Relaxed crystal structures

Ca9Sn3N2 (P-3m1), relaxed in r2SCAN:
{"group": "P-3m1", "cell": {"a": 6.963, "c": 8.552}, "sites": [["Ca", "3e", 0.5, 0, 0], ["Ca", "6i", 0.1751, 0.8249, 0.3206], ["Sn", "1a", 0, 0, 0], ["Sn", "2d", "1/3", "2/3", 0.6615], ["N", "2d", "1/3", "2/3", 0.1668]]}

LiCaSb (Pnma), relaxed in r2SCAN:
{"group": "Pnma", "cell": {"a": 7.654, "b": 4.63, "c": 8.318}, "sites": [["Ca", "4c", 0.0104, 0.25, 0.7023], ["Li", "4c", 0.1502, 0.25, 0.0716], ["Sb", "4c", 0.2686, 0.25, 0.4002]]}

CaMgSi (Pnma), relaxed in r2SCAN:
{"group": "Pnma", "cell": {"a": 7.469, "b": 4.421, "c": 8.25}, "sites": [["Ca", "4c", 0.0188, 0.25, 0.6811], ["Mg", "4c", 0.1434, 0.25, 0.064], ["Si", "4c", 0.2716, 0.25, 0.3858]]}

Ca5Al2Sb6 (Pbam), relaxed in r2SCAN:
{"group": "Pbam", "cell": {"a": 12.094, "b": 14.102, "c": 4.473}, "sites": [["Ca", "4g", 0.325, 0.0116, 0], ["Ca", "4g", 0.0928, 0.2476, 0], ["Ca", "2a", 0, 0, 0], ["Al", "4h", 0.3315, 0.2109, 0.5], ["Sb", "4h", 0.1568, 0.0944, 0.5], ["Sb", "4h", 0.0238, 0.4005, 0.5], ["Sb", "4g", 0.3395, 0.3201, 0]]}

Ca5Ga2Sb6 (Pbam), relaxed in r2SCAN:
{"group": "Pbam", "cell": {"a": 12.123, "b": 14.056, "c": 4.461}, "sites": [["Ca", "4g", 0.3266, 0.0146, 0], ["Ca", "4g", 0.0917, 0.2476, 0], ["Ca", "2a", 0, 0, 0], ["Ga", "4h", 0.3296, 0.211, 0.5], ["Sb", "4h", 0.1555, 0.0929, 0.5], ["Sb", "4h", 0.0238, 0.4006, 0.5], ["Sb", "4g", 0.3381, 0.321, 0]]}

Ca3Al2Sb4 (C2/c), relaxed in r2SCAN:
{"group": "C2/c", "cell": {"a": 13.918, "b": 10.878, "c": 7.084, "beta": 91.82}, "sites": [["Ca", "8f", 0.123, 0.1248, 0.4915], ["Ca", "4e", 0, 0.6021, 0.25], ["Al", "8f", 0.2955, 0.1234, 0.9124], ["Sb", "8f", 0.1091, 0.1693, -0.0198], ["Sb", "8f", 0.3484, 0.0912, 0.5608]]}

Ca3Al2Sb4 (Pnnm), relaxed in r2SCAN:
{"group": "Pnnm", "cell": {"a": 6.984, "b": 16.864, "c": 4.475}, "sites": [["Ca", "2a", 0, 0, 0], ["Ca", "4g", 0.275, 0.1963, 0], ["Al", "4g", 0.1348, 0.414, 0], ["Sb", "4g", 0.241, 0.8335, 0], ["Sb", "4g", 0.243, 0.5676, 0]]}

Ca3AlSb3 (Pnma), relaxed in r2SCAN:
{"group": "Pnma", "cell": {"a": 12.9, "b": 4.501, "c": 14.306}, "sites": [["Ca", "4c", 0.2726, 0.25, 0.28], ["Ca", "4c", 0.5602, 0.25, 0.3892], ["Ca", "4c", 0.3492, 0.25, 0.9964], ["Al", "4c", 0.5665, 0.25, 0.7969], ["Sb", "4c", 0.6121, 0.25, 0.6108], ["Sb", "4c", 0.7547, 0.25, 0.8799], ["Sb", "4c", 0.0401, 0.25, 0.3503]]}

Ca6Al4Sb7As (Pm), relaxed in r2SCAN:
{"group": "Pm", "cell": {"a": 16.761, "b": 4.437, "c": 6.93, "beta": 89.74}, "sites": [["Ca", "1a", 0, 0, 0], ["Ca", "1b", 0.5049, 0.5, 0.4863], ["Ca", "1a", 0.1991, 0, 0.2706], ["Ca", "1a", 0.8031, 0, 0.7285], ["Ca", "1b", 0.6892, 0.5, 0.2241], ["Ca", "1b", 0.3066, 0.5, 0.7715], ["Al", "1a", 0.4233, 0, 0.1315], ["Al", "1a", 0.5845, 0, 0.8829], ["Al", "1b", 0.9125, 0.5, 0.3625], ["Al", "1b", 0.0873, 0.5, 0.6355], ["Sb", "1a", 0.8304, 0, 0.24], ["Sb", "1a", 0.1686, 0, 0.7589], ["Sb", "1b", 0.3392, 0.5, 0.2546], ["Sb", "1b", 0.6649, 0.5, 0.7471], ["As", "1a", 0.5667, 0, 0.2374], ["Sb", "1a", 0.4354, 0, 0.75], ["Sb", "1b", 0.0684, 0.5, 0.2564], ["Sb", "1b", 0.9325, 0.5, 0.7419]]}

Ca12Al8Sb15As (Pm), relaxed in r2SCAN:
{"group": "Pm", "cell": {"a": 16.805, "b": 4.458, "c": 13.926, "beta": 89.9}, "sites": [["Ca", "1a", 0, 0, 0], ["Ca", "1a", 0.0016, 0, 0.4995], ["Ca", "1b", 0.5032, 0.5, 0.2433], ["Ca", "1b", 0.5036, 0.5, 0.7512], ["Ca", "1a", 0.1985, 0, 0.1359], ["Ca", "1a", 0.1988, 0, 0.6366], ["Ca", "1a", 0.8058, 0, 0.3598], ["Ca", "1a", 0.8021, 0, 0.8663], ["Ca", "1b", 0.6884, 0.5, 0.1153], ["Ca", "1b", 0.6991, 0.5, 0.6072], ["Ca", "1b", 0.3065, 0.5, 0.3855], ["Ca", "1b", 0.3051, 0.5, 0.8881], ["Al", "1a", 0.4221, 0, 0.0684], ["Al", "1a", 0.4172, 0, 0.5653], ["Al", "1a", 0.5878, 0, 0.4307], ["Al", "1a", 0.5837, 0, 0.9453], ["Al", "1b", 0.9132, 0.5, 0.1812], ["Al", "1b", 0.9155, 0.5, 0.6824], ["Al", "1b", 0.088, 0.5, 0.3168], ["Al", "1b", 0.0865, 0.5, 0.8176], ["Sb", "1a", 0.8313, 0, 0.1198], ["Sb", "1a", 0.8346, 0, 0.6208], ["Sb", "1a", 0.1689, 0, 0.3787], ["Sb", "1a", 0.1675, 0, 0.8794], ["Sb", "1b", 0.3378, 0.5, 0.1282], ["Sb", "1b", 0.3368, 0.5, 0.6289], ["Sb", "1b", 0.6679, 0.5, 0.3658], ["Sb", "1b", 0.6645, 0.5, 0.8801], ["As", "1a", 0.565, 0, 0.1215], ["Sb", "1a", 0.5711, 0, 0.6206], ["Sb", "1a", 0.4352, 0, 0.3755], ["Sb", "1a", 0.4338, 0, 0.8788], ["Sb", "1b", 0.0684, 0.5, 0.1279], ["Sb", "1b", 0.0696, 0.5, 0.6281], ["Sb", "1b", 0.9339, 0.5, 0.3707], ["Sb", "1b", 0.9321, 0.5, 0.8715]]}
